Relaxed surfaces of AgCu2SbTe4 (I-42m)

Miller indices refer to the conventional cell with roughly a = 6.2 Å, c = 11.9 Å. A slab's termination, or an adsorbate's site, needn't be the most stable one. Unless it was free, the lattice is the bulk crystal's, which may come from another functional.

A (001) slab with H added as an adsorbate (2 Ag, 4 Cu, 1 H, 2 Sb and 8 Te atoms), relaxed in r2SCAN with the first 9 atoms held:
17
Lattice="6.2229 0 0 0 6.2229 0 0 0 26.6084" pbc="T T F"
Te 1.755 1.459 7.277
Cu 0 3.111 7.3
Te 4.468 4.764 7.277
Ag 0 0 8.9
Sb 3.111 3.111 9.055
Te 4.728 1.518 10.736
Te 1.495 4.704 10.736
Cu 3.111 0 12.026
Cu 0 3.111 12.082
Te 1.569 1.571 13.397
Te 4.62 4.623 13.398
Sb 5.908 0.261 15.087
Ag 3.08 3.041 15.236
Te 1.477 4.983 16.565
Cu 3.02 0.665 16.688
Te 4.339 2.479 17.692
H 3.091 3.021 18.662

A (001) slab (2 Ag, 4 Cu, 2 Sb and 8 Te atoms), relaxed in r2SCAN with the first 9 atoms held:
16
Lattice="6.2229 0 0 0 6.2229 0 0 0 26.6084" pbc="T T F"
Te 1.755 1.459 7.277
Cu 0 3.111 7.3
Te 4.468 4.764 7.277
Ag 0 0 8.9
Sb 3.111 3.111 9.055
Te 4.728 1.518 10.736
Te 1.495 4.704 10.736
Cu 3.111 0 12.026
Cu 0 3.111 12.082
Te 1.611 1.587 13.375
Te 4.601 4.624 13.374
Sb 6.222 6.214 15.056
Ag 3.121 3.08 15.207
Cu 3.107 0.054 16.81
Te 4.897 1.666 16.842
Te 1.389 4.585 16.827

A (001) slab with Cl added as an adsorbate (2 Ag, 1 Cl, 4 Cu, 2 Sb and 8 Te atoms), relaxed in r2SCAN with the first 9 atoms held:
17
Lattice="6.2229 0 0 0 6.2229 0 0 0 26.6084" pbc="T T F"
Te 1.755 1.459 7.277
Cu 0 3.111 7.3
Te 4.468 4.764 7.277
Ag 0 0 8.9
Sb 3.111 3.111 9.055
Te 4.728 1.518 10.736
Te 1.495 4.704 10.736
Cu 3.111 0 12.026
Cu 0 3.111 12.082
Te 1.59 1.575 13.388
Te 4.637 4.652 13.361
Sb 6.192 0.037 15.13
Ag 3.017 3.225 15.123
Te 4.733 1.724 16.797
Te 1.518 4.749 16.86
Cu 3.751 5.818 17.568
Cl 4.002 4.081 18.831
